Relaxed crystal structures

Li2BC (P-6m2), relaxed in r2SCAN:
{"group": "P-6m2", "cell": {"a": 2.758, "c": 6.139}, "sites": [["Li", "2g", 0, 0, 0.2702], ["B", "1c", "1/3", "2/3", 0], ["C", "1e", "2/3", "1/3", 0]]}

Be2BC (R3m), relaxed in r2SCAN:
{"group": "R3m", "cell": {"a": 2.677, "c": 14.746}, "sites": [["Be", "3a", 0, 0, 0.101], ["Be", "3a", 0, 0, 0.8809], ["B", "3a", 0, 0, 0.3199], ["C", "3a", 0, 0, 0.6525]]}
